Orthorhombic Be3ZnTe2S2 from first principles

This crystal was derived from Be3ZnTe4 (P-43m; itself a constructed crystal) by replacing 50% of the Te by S in an ordered pattern.

Method
Structure relaxed by PBEsol in the program VASP. Relaxed separately: the hybrid HSE06 (VASP) and the machine-learned potential PET-MAD-S 1.6.

Computing times, on virtual CPUs of a shared Intel Xeon server
Method | k-points | One run
PBEsol (VASP) | 5×5×5 | not given
r2SCAN (GPAW) | 5×5×5 | 97 s on 2 CPUs
B1WC (VASP) | 3×3×3 | not given
HSE06 (VASP) | 3×3×3 | not given
PET-MAD-S 1.6 | n/a | under 1 s on 1 CPU
One run is the wall time to compute the 8-atom cell from scratch, at fixed geometry with those k-points, plus any analysis of its bands, orbitals and charges, which differs between methods. Semilocal runs correct the energies, forces and stresses of B1WC (VASP) and HSE06 (VASP) for a coarse k-mesh, and a single run's time leaves them out.

Spin-orbit coupling is left out of the properties listed below, though the crystal holds Te. The formation energy's elemental references include the S8 molecule. The HSE06 k-mesh is coarse, which can put its gap about 0.05 eV off.

Structure
The crystal is orthorhombic (Cmm2). Its primitive cell in extended XYZ format, in Å:
8
Lattice="5.3358 0 0 0 5.3693 0.0136 0 0.0136 5.3693" pbc="T T T"
Be 0.186 2.691 2.691
Be 2.483 0.007 2.685
Be 2.483 2.685 0.007
Zn 0.196 0 0
S 1.392 1.423 1.423
S 1.392 3.96 3.96
Te 3.937 3.98 1.403
Te 3.937 1.403 3.98

Stability
At 0 K, PBEsol finds no imaginary vibration at the zone centre. Its PBEsol energy of mixing from Be3ZnTe4 and Be3ZnS4 in the P-43m structure is +88 meV/atom.

Properties
Property | Method and value
Band gap (eV) | PBEsol gives 1.29, HSE06 gives 2.18
Formation energy (eV/atom) | PBEsol gives −0.585, HSE06 gives −0.698, PET-MAD-S 1.6 gives −0.736
Volume per atom (Å³) | PBEsol gives 19.23, HSE06 gives 19.54, PET-MAD-S 1.6 gives 19.61
Bulk modulus (GPa) | PBEsol gives 71, PET-MAD-S 1.6 gives 68
Harmonic-mean electron mass (m_e) | PBEsol gives 0.320, HSE06 gives 0.330

In PBEsol the gap is direct; the valence edge is mainly Te p.